Relaxed structures from a DFT study of an N vacancy near the interface of Si3N4 on the polar faces of GaN

They can include metastable forms and reference structures, such as a clean host or a free molecule. Learned potentials proposed many of the starting structures, and made any amorphous part.

A periodic cell (Ga75H21N145Si50, charge -1), relaxed in r2SCAN:
291
Lattice="11.4786 0 0 -0.4415 11.4701 0 -0.2932 -0.2245 23.9293" pbc="T T T"
H 7.241 10.201 0.049
N 10.14 1.236 0.455
N 0.016 6.638 0.55
N 9.172 4.416 0.694
N 1.663 0.449 0.823
N 6.98 1.973 0.792
N 3.826 2.734 0.837
N 0.758 3.58 0.845
N 6.114 5 0.781
N 2.115 8.863 0.776
N 10.503 9.644 0.783
N 4.288 11.126 0.753
N 3.064 5.799 0.879
N 5.239 8.097 0.893
N 8.265 7.38 0.96
N 7.389 10.38 1.032
Ga 8.721 2.506 1.266
Ga 9.196 10.97 1.344
Ga 6.519 0.273 1.444
Ga 3.349 0.919 1.447
Ga 0.385 1.69 1.371
Ga 5.683 3.182 1.42
Ga 10.941 4.884 1.432
Ga 1.774 7.042 1.375
Ga 10.107 7.85 1.363
Ga 3.867 9.364 1.417
Ga 0.81 10.198 1.368
Ga 2.583 4.112 1.486
Ga 7.833 5.572 1.476
Ga 4.743 6.302 1.476
Ga 6.936 8.608 1.653
N 0.334 1.758 3.344
N 8.785 2.505 3.274
N 10.962 4.839 3.346
N 10.085 7.848 3.318
N 3.801 9.459 3.292
N 0.76 10.15 3.337
N 9.174 10.933 3.32
N 6.52 0.199 3.395
N 3.44 0.996 3.388
N 5.648 3.277 3.371
N 2.571 4.044 3.427
N 7.874 5.547 3.387
N 1.684 7.101 3.351
N 4.821 6.393 3.452
N 6.918 8.593 3.552
Ga 1.662 0.463 3.982
Ga 10.072 1.229 4.004
Ga 7 1.994 3.969
Ga 3.894 2.762 4.036
Ga 0.808 3.525 4.011
Ga 9.209 4.264 3.992
Ga 6.096 5.054 4.042
Ga 3.048 5.851 4.033
Ga -0.056 6.61 4.026
Ga 8.326 7.332 4.047
Ga 2.075 8.895 3.988
Ga 10.499 9.65 3.985
Ga 4.308 11.193 4.019
Ga 7.408 10.399 4.062
Ga 5.052 8.234 4.24
N 7.028 1.93 5.936
N 9.264 4.226 5.94
N 2.069 8.895 5.936
N 10.517 9.638 5.941
N 1.68 0.464 5.952
N 10.088 1.178 5.967
N 3.912 2.752 5.983
N 0.856 3.516 5.965
N 6.19 4.939 5.963
N 3.167 5.873 5.992
N -0.006 6.562 5.969
N 8.444 7.27 5.965
N 7.392 10.271 6.007
N 4.322 11.21 5.964
Ga 3.943 9.318 6.354
Ga 6.553 0.144 6.591
Ga 3.436 0.975 6.612
Ga 0.381 1.73 6.619
Ga 8.773 2.457 6.59
Ga 5.696 3.197 6.594
Ga 2.641 4.075 6.605
Ga 11.015 4.779 6.595
Ga 7.937 5.502 6.567
Ga 1.778 7.095 6.585
Ga 10.153 7.857 6.604
Ga 6.914 8.338 6.636
Ga 0.795 10.161 6.614
Ga 9.167 10.848 6.616
Ga 5.067 6.404 6.653
N 3.943 9.31 8.412
N 8.775 2.476 8.547
N 7.911 5.538 8.513
N 1.745 7.073 8.533
N 6.566 0.171 8.558
N 3.459 0.95 8.571
N 0.403 1.718 8.597
N 5.689 3.209 8.552
N 2.599 4.006 8.565
N 11.016 4.778 8.551
N 4.817 6.249 8.61
N 10.141 7.887 8.56
N 7.04 8.606 8.587
N 0.837 10.14 8.589
N 9.233 10.892 8.578
Ga 9.232 4.278 9.134
Ga -0.021 6.59 9.138
Ga 8.37 7.327 9.136
Ga 5.26 8.062 9.13
Ga 4.333 11.091 9.111
Ga 10.104 1.208 9.192
Ga 7.008 1.949 9.187
Ga 3.918 2.733 9.211
Ga 0.856 3.502 9.236
Ga 6.16 4.986 9.171
Ga 3.041 5.786 9.197
Ga 2.186 8.85 9.162
Ga 7.463 10.375 9.185
Ga 1.723 0.432 9.274
Ga 10.569 9.662 9.278
N 10.083 1.23 11.139
N 9.22 4.324 11.062
N 6.166 4.965 11.126
N -0.039 6.623 11.063
N 8.37 7.356 11.054
N 5.258 8.039 11.08
N 2.169 8.825 11.148
N 4.292 11.069 11.073
N 7.009 1.942 11.162
N 3.913 2.745 11.172
N 0.845 3.515 11.241
N 3.018 5.79 11.152
N 7.449 10.383 11.165
N 1.735 0.421 11.264
N 10.574 9.73 11.318
Ga 6.486 0.134 11.699
Ga 8.79 2.548 11.7
Ga 10.981 4.856 11.654
Ga 7.892 5.606 11.724
Ga 4.814 6.24 11.693
Ga 10.113 7.886 11.734
Ga 7.015 8.573 11.692
Ga 3.947 9.27 11.737
Ga 3.515 0.946 11.835
Ga 5.685 3.202 11.775
Ga 1.696 7.047 11.806
Ga 0.369 1.702 11.852
Ga 2.618 4.042 11.919
Ga 9.144 10.987 11.86
Ga 0.95 10.093 11.986
H 3.816 1.109 13.429
H 0.226 1.519 13.392
N 6.102 -0.025 13.536
N 8.956 2.942 13.555
N 10.805 5.194 13.592
N 8.092 5.768 13.644
N 5.02 6.094 13.598
N 10.007 7.816 13.635
N 6.992 8.274 13.592
N 1.41 7.126 13.737
N 4.066 8.673 13.742
N 2.952 4.268 13.8
N 9.028 -0.013 13.939
N 5.579 3.126 13.867
H -0.003 4.531 14.009
N 1.577 9.812 13.956
H 6.55 3.371 14.095
Si 9.161 4.564 14.085
Si 8.409 7.414 14.149
H 4.273 9.613 14.115
Si 5.503 7.602 14.189
Si -0.208 6.833 14.265
Si 4.559 4.643 14.35
H 0.447 2.652 14.457
Si 2.392 8.334 14.476
H 9.324 10.956 14.486
Si 5.583 1.312 14.553
Si 6.958 11.164 14.609
Si 8.833 1.702 14.711
N 0.553 3.387 15.162
Si 0.898 10.59 15.248
N 7.247 1.362 15.265
Si 2.176 3.9 15.267
N 1.521 0.798 15.505
N 10.674 10.636 15.68
N 3.366 2.732 15.849
N 9.206 4.32 15.754
N 4.651 0.448 15.901
N 10.093 1.827 15.915
N 5.697 7.643 15.905
N 8.473 7.857 15.858
N 6.59 10.169 15.926
N -0.384 6.786 16.019
N 4.708 4.829 16.084
Si 10.614 3.45 16.181
N 2.808 8.038 16.169
Si -0.103 0.798 16.28
Si 3.019 1.171 16.28
H 9.05 5.115 16.359
N 1.951 5.252 16.397
Si 7.04 8.584 16.44
Si 9.808 7.582 16.9
Si 4.379 7.924 16.898
N 1.293 10.024 16.895
Si 5.272 10.861 16.915
Si 4.536 3.339 16.977
H 6.415 2.053 17.051
Si 3.448 5.394 17.197
Si 0.5 5.749 17.157
Si -0.358 10.194 17.301
N 4.252 9.573 17.531
N 11.073 4.206 17.619
Si 2.514 9.162 17.602
N 5.696 2.359 17.713
H 6.812 6.044 17.84
N 2.586 1.354 17.927
N 10.306 8.913 17.944
N -0.144 0.312 18.006
N 9.396 6.435 18.094
N 4.064 6.696 18.1
N 6.856 0.121 18.17
N 3.494 4.003 18.193
N 7.087 8.767 18.154
H 2.04 0.615 18.342
H 8.743 2.137 18.649
N 0.603 6.745 18.594
Si 7.925 5.991 18.801
Si 2.665 2.737 18.933
Si 7.372 10.361 18.88
Si 5.915 1.28 19.147
N 9.642 2.204 19.12
Si 10.059 3.886 19.058
N 8.353 4.427 19.345
N 2.104 8.851 19.336
Si 10.363 0.685 19.424
Si 10.564 6.513 19.38
N 8.978 10.672 19.505
Si 10.108 9.297 19.647
Si 6.501 8.129 19.722
Si 4.276 6.279 19.826
N 4.972 -0.055 19.941
Si 1.602 7.27 19.948
N 1.291 3.033 19.964
N 3.808 2.312 20.115
N 10.923 4.978 20.082
N 5.426 4.907 20.164
N 2.564 5.864 20.277
N 7.495 6.864 20.251
N 9.893 7.774 20.324
N 4.892 7.928 20.271
N 6.638 9.76 20.317
N 6.395 2.48 20.368
Si 7.111 4.043 20.448
N 2.135 0.329 20.503
Si 1.119 4.656 20.621
N -0.029 9.893 20.598
Si 1.716 10.073 20.58
Si 3.77 0.753 20.786
Si 4.891 3.376 20.758
Si 4.777 9.747 20.8
N 10.983 0.94 21.141
Si 1.123 1.605 21.058
H -0.39 10.704 21.117
Si 8.687 7.376 21.481
H 0.161 8.236 21.526
N 0.699 7.371 21.567
N 3.135 9.894 21.666
Si 7.251 10.107 21.923
N 8.356 0.293 22.153
N 7.352 4.31 22.185
N 0.767 4.837 22.329
N 8.193 8.754 22.322
N 4.508 3.653 22.413
N 9.537 6.032 22.369
N 5.523 10.164 22.396
H 7.562 0.824 22.532
N 4.073 0.962 22.457
Si 9.796 1.263 22.517
N 1.669 2.313 22.536
N 10.114 3.04 22.529
H 5.491 6.132 22.567
Si -0.172 6.244 22.664
Si 8.958 4.402 22.852
Si 4.048 10.855 22.948
Si 3.42 2.423 23.049
Si 5.772 4.738 22.964
Si 0.375 3.36 23.055
H 1.841 8.608 23.684
H 10.114 9.402 23.693
H 5.033 7.891 23.805
H 7.895 7.336 23.884

A periodic cell (Ga75H21N145Si50, charge -1), relaxed in r2SCAN:
291
Lattice="11.4786 0 0 -0.4415 11.4701 0 -0.2932 -0.2245 23.9293" pbc="T T T"
H 7.295 10.157 0.056
N 10.159 1.205 0.449
N 0.019 6.62 0.549
N 9.179 4.391 0.684
N 6.144 4.941 0.738
N 1.687 0.406 0.842
N 7.004 1.93 0.777
N 3.84 2.69 0.833
N 0.75 3.543 0.834
N 3.017 5.75 0.797
N 10.548 9.615 0.808
N 4.302 11.055 0.792
N 5.26 8.046 0.89
N 2.184 8.843 0.861
N 8.283 7.356 0.956
N 7.419 10.344 1.04
Ga 8.738 2.481 1.259
Ga 4.727 6.212 1.344
Ga 9.231 10.942 1.341
Ga 6.543 0.237 1.442
Ga 0.404 1.653 1.366
Ga 5.7 3.136 1.397
Ga 10.947 4.861 1.424
Ga 1.78 7.015 1.368
Ga 10.117 7.827 1.378
Ga 0.854 10.16 1.419
Ga 3.375 0.876 1.461
Ga 2.577 4.066 1.452
Ga 7.84 5.553 1.461
Ga 3.939 9.298 1.549
Ga 6.952 8.571 1.654
N 0.357 1.719 3.338
N 8.804 2.499 3.27
N 5.661 3.21 3.348
N 10.969 4.829 3.341
N 4.785 6.188 3.262
N 1.69 7.083 3.349
N 10.083 7.842 3.339
N 9.222 10.918 3.313
N 6.548 0.177 3.393
N 3.482 0.916 3.403
N 2.556 3.96 3.384
N 7.875 5.546 3.378
N 0.837 10.1 3.39
N 3.958 9.306 3.47
N 6.926 8.575 3.553
Ga 1.692 0.436 4.002
Ga 10.093 1.225 4.001
Ga 7.022 1.973 3.963
Ga 3.904 2.711 4.018
Ga 0.796 3.493 3.999
Ga 9.209 4.271 3.987
Ga 6.1 4.986 3.983
Ga 3.006 5.766 3.955
Ga -0.056 6.606 4.027
Ga 10.545 9.638 4
Ga 7.449 10.403 4.038
Ga 8.314 7.34 4.072
Ga 2.167 8.845 4.065
Ga 4.365 11.13 4.069
Ga 5.16 7.869 4.23
N 7.031 2.025 5.928
N 9.221 4.32 5.936
N 6.13 5.008 5.925
N 2.965 5.778 5.914
N 1.702 0.468 5.972
N 10.116 1.258 5.962
N 3.901 2.764 5.967
N 0.803 3.519 5.953
N -0.078 6.628 5.972
N 8.243 7.431 6.008
N 2.284 8.896 6.01
N 10.581 9.663 5.957
N 7.521 10.508 5.968
N 4.37 11.256 5.997
Ga 4.787 6.392 6.341
Ga 6.593 0.259 6.6
Ga 3.456 0.993 6.622
Ga 0.395 1.746 6.628
Ga 8.78 2.53 6.582
Ga 5.674 3.26 6.58
Ga 2.574 4.031 6.592
Ga 10.99 4.821 6.586
Ga 7.863 5.602 6.554
Ga 1.74 7.12 6.582
Ga 10.056 7.913 6.609
Ga 6.795 8.808 6.643
Ga 0.892 10.143 6.629
Ga 9.266 10.941 6.619
Ga 4.194 9.415 6.657
N 4.808 6.364 8.408
N 8.776 2.525 8.54
N 5.675 3.27 8.536
N 11.005 4.816 8.543
N 7.893 5.595 8.496
N 1.728 7.118 8.528
N 6.569 0.233 8.572
N 3.459 0.999 8.584
N 0.41 1.754 8.607
N 2.593 4.048 8.554
N 10.125 7.93 8.56
N 7.035 8.669 8.594
N 3.904 9.399 8.606
N 0.837 10.175 8.604
N 9.242 10.942 8.583
Ga 9.213 4.331 9.119
Ga 6.119 5.077 9.092
Ga 3.055 5.845 9.138
Ga -0.036 6.627 9.129
Ga 8.352 7.382 9.121
Ga 5.255 8.115 9.133
Ga 10.106 1.258 9.197
Ga 7.006 2.018 9.184
Ga 3.91 2.782 9.209
Ga 0.85 3.546 9.236
Ga 2.155 8.885 9.217
Ga 7.47 10.439 9.205
Ga 4.338 11.18 9.185
Ga 1.727 0.467 9.288
Ga 10.565 9.703 9.282
N 9.208 4.36 11.049
N 8.365 7.394 11.045
N 10.08 1.266 11.141
N 6.146 5.019 11.068
N 3.027 5.826 11.11
N -0.045 6.656 11.055
N 5.258 8.062 11.081
N 4.292 11.125 11.125
N 7.005 1.988 11.158
N 3.909 2.783 11.171
N 0.84 3.552 11.238
N 2.156 8.852 11.186
N 7.449 10.422 11.175
N 1.739 0.454 11.286
N 10.571 9.764 11.327
Ga 10.969 4.891 11.643
Ga 6.495 0.18 11.717
Ga 8.787 2.585 11.694
Ga 7.876 5.642 11.699
Ga 4.808 6.272 11.695
Ga 10.107 7.917 11.732
Ga 7.013 8.606 11.695
Ga 3.945 9.302 11.737
Ga 5.683 3.255 11.755
Ga 1.692 7.067 11.801
Ga 3.515 0.995 11.859
Ga 0.366 1.738 11.854
Ga 2.616 4.084 11.904
Ga 9.146 11.021 11.871
Ga 0.943 10.122 12.011
H 0.215 1.544 13.391
N 6.105 -0.021 13.543
H 3.859 1.168 13.461
N 8.951 2.957 13.551
N 10.798 5.208 13.581
N 8.084 5.782 13.625
N 5.016 6.106 13.595
N 10.005 7.827 13.633
N 6.989 8.288 13.591
N 1.41 7.128 13.733
N 4.064 8.684 13.744
N 2.954 4.279 13.79
N 9.025 0.003 13.943
N 5.584 3.15 13.851
H -0.011 4.54 13.994
N 1.574 9.817 13.967
H 6.554 3.39 14.087
Si 9.153 4.58 14.074
Si 8.405 7.424 14.142
H 4.27 9.622 14.122
Si 5.501 7.615 14.187
Si 4.562 4.65 14.345
Si -0.21 6.841 14.261
H 0.443 2.659 14.44
Si 5.562 1.318 14.54
Si 2.391 8.336 14.476
H 9.321 10.974 14.49
Si 6.956 11.178 14.62
Si 8.823 1.719 14.709
N 0.551 3.396 15.144
N 7.237 1.378 15.266
Si 2.175 3.901 15.255
Si 0.891 10.589 15.257
N 1.51 0.797 15.505
N 9.207 4.332 15.742
N 10.665 10.633 15.684
N 3.362 2.725 15.836
N 4.643 0.438 15.896
N 10.09 1.833 15.91
N 5.694 7.641 15.902
N 8.471 7.855 15.855
N 6.588 10.168 15.926
N -0.383 6.785 16.014
N 4.707 4.819 16.082
Si 10.614 3.455 16.164
N 2.803 8.032 16.169
Si -0.113 0.796 16.282
Si 3.014 1.164 16.274
H 9.051 5.119 16.357
N 1.952 5.245 16.394
Si 7.038 8.581 16.439
Si 9.806 7.577 16.896
Si 4.375 7.914 16.898
N 1.287 10.019 16.902
Si 5.265 10.852 16.912
H 6.409 2.035 17.049
Si 4.534 3.325 16.97
Si 3.447 5.378 17.198
Si 0.5 5.743 17.151
Si -0.366 10.189 17.305
N 4.247 9.563 17.531
N 11.073 4.197 17.608
Si 2.509 9.153 17.602
N 5.686 2.338 17.709
H 6.81 6.036 17.83
N 2.587 1.338 17.922
N 10.302 8.904 17.945
N -0.15 0.306 18.007
N 9.396 6.425 18.086
N 4.064 6.682 18.098
N 6.85 0.104 18.171
N 3.493 3.983 18.191
N 7.084 8.754 18.153
H 2.046 0.595 18.336
H 8.741 2.121 18.649
N 0.602 6.732 18.591
Si 7.924 5.977 18.789
Si 2.669 2.713 18.934
Si 7.366 10.346 18.884
Si 10.058 3.871 19.044
Si 5.905 1.255 19.145
N 9.639 2.19 19.121
N 8.35 4.408 19.318
N 2.105 8.831 19.337
Si 10.358 0.67 19.425
Si 10.563 6.497 19.375
N 8.974 10.657 19.507
Si 10.105 9.28 19.649
Si 6.501 8.109 19.72
Si 4.276 6.257 19.823
N 4.972 -0.088 19.949
Si 1.603 7.249 19.946
N 1.295 3.009 19.963
N 3.811 2.275 20.115
N 10.921 4.959 20.071
N 5.426 4.879 20.157
N 7.496 6.841 20.245
N 2.563 5.841 20.271
N 9.892 7.754 20.322
N 4.893 7.904 20.271
N 6.637 9.737 20.321
N 6.398 2.453 20.355
Si 7.117 4.014 20.424
N 2.138 0.299 20.506
Si 1.115 4.633 20.615
N -0.032 9.87 20.6
Si 1.714 10.044 20.586
Si 4.894 3.345 20.747
Si 3.773 0.716 20.799
Si 4.775 9.717 20.807
N 10.984 0.916 21.137
Si 1.126 1.578 21.055
H -0.39 10.686 21.115
Si 8.688 7.35 21.478
H 0.16 8.211 21.524
N 0.699 7.346 21.563
N 3.131 9.853 21.678
Si 7.249 10.077 21.928
N 8.357 0.263 22.16
N 7.37 4.273 22.157
N 0.759 4.808 22.32
N 8.192 8.724 22.325
N 4.518 3.609 22.403
N 9.541 6.006 22.363
N 5.52 10.122 22.406
N 4.073 0.91 22.476
Si 9.799 1.234 22.514
N 1.673 2.282 22.535
N 10.116 3.009 22.52
H 7.569 0.791 22.558
H 5.502 6.087 22.551
Si -0.169 6.22 22.661
Si 8.967 4.373 22.839
Si 5.797 4.689 22.93
Si 3.428 2.381 23.046
Si 0.374 3.33 23.046
Si 4.043 10.796 22.973
H 10.199 9.378 23.715
H 5.033 7.933 23.806
H 1.967 8.636 23.77
H 7.918 7.325 23.881

A periodic cell (Ga75H21N145Si50, charge -1), relaxed in r2SCAN:
291
Lattice="11.4786 0 0 -0.4415 11.4701 0 -0.2932 -0.2245 23.9293" pbc="T T T"
N 10.193 1.247 0.44
N 0.071 6.634 0.539
N 9.206 4.41 0.691
N 1.722 0.44 0.848
N 7.003 1.99 0.81
N 0.792 3.58 0.842
N 6.148 4.999 0.784
N 10.582 9.648 0.776
N 4.329 11.085 0.803
N 3.862 2.715 0.858
N 3.112 5.79 0.895
N 8.358 7.339 0.884
N 5.304 8.093 0.874
N 2.222 8.864 0.864
N 7.462 10.474 0.973
Ga 8.753 2.509 1.267
Ga 10.175 7.85 1.339
Ga 9.282 10.993 1.321
Ga 0.439 1.688 1.368
Ga 5.71 3.197 1.444
Ga 10.973 4.881 1.429
Ga 1.821 7.035 1.383
Ga 7.068 8.654 1.431
Ga 0.885 10.188 1.401
Ga 6.543 0.299 1.476
Ga 3.405 0.899 1.489
Ga 2.618 4.1 1.486
Ga 7.867 5.569 1.474
Ga 4.794 6.306 1.479
Ga 3.978 9.328 1.557
N 0.389 1.754 3.34
N 8.809 2.514 3.278
N 10.981 4.835 3.345
N 10.164 7.855 3.29
N 7.151 8.67 3.308
N 9.282 10.969 3.283
N 6.545 0.215 3.416
N 3.509 0.938 3.436
N 5.666 3.297 3.4
N 2.599 4.013 3.421
N 7.885 5.562 3.386
N 1.719 7.089 3.357
N 0.86 10.126 3.366
N 4.855 6.406 3.451
N 3.984 9.331 3.475
Ga 1.706 0.452 4.004
Ga 10.12 1.258 3.999
Ga 7.016 2.016 3.983
Ga 0.826 3.521 4.01
Ga 9.215 4.281 3.993
Ga 3.06 5.828 4.013
Ga -0.024 6.604 4.022
Ga 8.4 7.358 3.974
Ga 2.165 8.854 4.043
Ga 10.568 9.655 3.971
Ga 7.509 10.457 3.967
Ga 3.918 2.733 4.054
Ga 6.099 5.082 4.072
Ga 4.37 11.123 4.11
Ga 5.461 8.167 4.21
N 6.969 2.011 5.948
N 9.177 4.278 5.94
N 8.375 7.342 5.916
N 10.52 9.656 5.928
N 7.483 10.472 5.919
N 1.687 0.453 5.974
N 10.092 1.239 5.96
N 3.896 2.702 6.001
N 0.784 3.498 5.962
N 6.027 5.146 6.011
N 2.943 5.748 5.956
N -0.096 6.568 5.964
N 2.052 8.854 5.974
N 4.337 11.015 6.048
Ga 6.914 8.62 6.32
Ga 6.537 0.189 6.586
Ga 3.465 0.895 6.633
Ga 0.375 1.726 6.631
Ga 8.74 2.492 6.586
Ga 5.642 3.304 6.604
Ga 2.557 3.986 6.611
Ga 10.951 4.781 6.589
Ga 7.84 5.586 6.553
Ga 1.672 7.06 6.598
Ga 10.092 7.885 6.589
Ga 0.794 10.149 6.625
Ga 9.213 10.92 6.598
Ga 4.605 6.514 6.668
Ga 3.875 9.078 6.674
N 6.927 8.61 8.383
N 8.74 2.493 8.541
N 10.97 4.781 8.546
N 7.857 5.562 8.495
N 1.685 7.077 8.549
N 10.08 7.904 8.544
N 6.525 0.191 8.555
N 3.427 0.959 8.59
N 0.37 1.715 8.608
N 5.648 3.231 8.556
N 2.551 4.002 8.574
N 4.751 6.257 8.625
N 3.851 9.357 8.622
N 0.792 10.145 8.603
N 9.19 10.901 8.563
Ga 9.179 4.301 9.12
Ga -0.088 6.596 9.136
Ga 8.28 7.37 9.063
Ga 5.205 8.07 9.136
Ga 7.405 10.361 9.122
Ga 10.062 1.218 9.19
Ga 6.974 1.968 9.179
Ga 3.88 2.743 9.219
Ga 0.808 3.503 9.245
Ga 6.107 5.011 9.158
Ga 2.977 5.784 9.22
Ga 2.099 8.848 9.239
Ga 4.298 11.132 9.173
Ga 1.692 0.434 9.292
Ga 10.52 9.674 9.273
N 9.18 4.336 11.05
N 8.317 7.38 11.001
N 10.046 1.238 11.134
N 6.131 4.975 11.119
N -0.083 6.63 11.06
N 5.235 8.042 11.085
N 7.409 10.377 11.118
N 4.26 11.094 11.121
N 6.978 1.95 11.156
N 3.881 2.752 11.182
N 0.808 3.519 11.249
N 2.978 5.794 11.168
N 2.119 8.825 11.199
N 1.705 0.425 11.288
N 10.536 9.738 11.315
Ga 10.941 4.862 11.648
Ga 6.466 0.14 11.7
Ga 8.755 2.56 11.691
Ga 7.856 5.626 11.7
Ga 4.782 6.244 11.697
Ga 10.064 7.892 11.714
Ga 6.982 8.583 11.697
Ga 3.915 9.277 11.737
Ga 5.658 3.212 11.773
Ga 1.652 7.044 11.824
Ga 9.102 10.989 11.836
Ga 3.485 0.961 11.866
Ga 0.329 1.705 11.858
Ga 2.586 4.044 11.931
Ga 0.907 10.098 12.014
H 0.179 1.52 13.398
N 6.097 -0.032 13.538
H 3.818 1.132 13.461
N 8.934 2.946 13.548
N 10.782 5.195 13.585
N 8.074 5.775 13.624
N 5.001 6.094 13.602
N 9.985 7.815 13.621
N 6.976 8.278 13.592
N 1.39 7.118 13.75
N 4.048 8.669 13.746
N 2.943 4.26 13.807
N 9.012 -0.015 13.926
N 5.57 3.126 13.864
H -0.024 4.532 13.999
N 1.56 9.807 13.968
H 6.542 3.368 14.088
Si 9.138 4.568 14.075
Si 8.392 7.415 14.144
H 4.254 9.61 14.118
Si 5.486 7.602 14.19
Si -0.231 6.832 14.261
H 0.437 2.657 14.449
Si 4.551 4.638 14.353
Si 5.567 1.305 14.548
Si 2.377 8.327 14.484
H 9.314 10.956 14.463
Si 6.949 11.162 14.613
Si 8.819 1.703 14.703
N 0.544 3.39 15.156
N 7.236 1.361 15.265
Si 2.169 3.892 15.272
Si 0.891 10.591 15.259
N 1.515 0.799 15.511
N 9.193 4.324 15.745
N 10.666 10.636 15.683
N 4.646 0.439 15.903
N 10.082 1.828 15.906
N 3.36 2.724 15.857
N 5.69 7.639 15.905
N 8.466 7.85 15.856
N 6.587 10.164 15.929
N -0.392 6.782 16.014
N 4.708 4.817 16.087
Si 10.601 3.452 16.17
N 2.799 8.032 16.177
Si -0.113 0.799 16.279
Si 3.016 1.161 16.286
H 9.04 5.117 16.354
N 1.953 5.241 16.403
Si 7.035 8.578 16.44
Si 9.803 7.578 16.898
Si 4.373 7.916 16.902
N 1.288 10.024 16.904
Si 5.27 10.854 16.918
Si 4.539 3.326 16.98
H 6.415 2.037 17.056
Si 0.5 5.744 17.15
Si 3.45 5.379 17.206
Si -0.365 10.194 17.303
N 4.249 9.566 17.534
N 11.067 4.2 17.611
Si 2.511 9.159 17.605
N 5.697 2.345 17.719
H 6.816 6.034 17.843
N 2.6 1.335 17.938
N 10.303 8.909 17.941
N -0.146 0.314 18.005
N 9.401 6.427 18.09
N 4.069 6.684 18.103
N 6.857 0.11 18.174
N 3.503 3.987 18.202
N 7.09 8.757 18.154
H 2.056 0.594 18.354
N 0.613 6.74 18.584
H 8.741 2.13 18.673
Si 7.933 5.981 18.8
Si 2.683 2.716 18.945
Si 7.377 10.351 18.881
N 9.647 2.197 19.13
Si 10.067 3.877 19.055
Si 5.919 1.267 19.155
N 8.362 4.418 19.344
N 2.115 8.841 19.341
Si 10.369 0.678 19.428
Si 10.577 6.501 19.37
N 8.985 10.664 19.506
Si 10.117 9.288 19.646
Si 6.51 8.116 19.723
Si 4.285 6.266 19.828
Si 1.613 7.259 19.942
N 4.985 -0.072 19.959
N 1.307 3.016 19.969
N 3.823 2.29 20.134
N 10.94 4.967 20.073
N 5.435 4.892 20.171
N 2.573 5.85 20.27
N 7.51 6.854 20.251
N 9.915 7.761 20.315
N 4.902 7.913 20.276
N 6.647 9.746 20.319
N 6.411 2.466 20.374
N 2.154 0.31 20.522
Si 7.125 4.032 20.45
Si 1.135 4.643 20.614
N -0.02 9.884 20.597
Si 1.728 10.055 20.593
Si 3.788 0.73 20.814
Si 4.906 3.36 20.769
Si 4.79 9.732 20.812
N 11.001 0.93 21.141
Si 1.143 1.591 21.066
H -0.38 10.698 21.113
Si 8.713 7.366 21.469
H 0.177 8.225 21.521
N 0.72 7.363 21.559
N 3.149 9.869 21.686
Si 7.274 10.085 21.918
N 8.378 0.284 22.143
N 7.376 4.3 22.186
N 0.795 4.826 22.321
N 8.231 8.747 22.307
N 4.533 3.629 22.428
N 9.569 6.022 22.361
N 5.542 10.141 22.406
H 7.572 0.831 22.469
N 4.093 0.928 22.489
Si 9.82 1.261 22.512
N 1.693 2.297 22.546
N 10.14 3.037 22.52
H 5.505 6.113 22.565
Si -0.139 6.235 22.656
Si 8.987 4.395 22.847
Si 5.796 4.723 22.968
Si 4.067 10.816 22.983
Si 3.448 2.396 23.069
Si 0.402 3.353 23.053
H 10.227 9.415 23.684
H 8.045 7.19 23.797
H 4.975 7.898 23.784
H 2.009 8.645 23.773
H 7.011 10.306 23.911
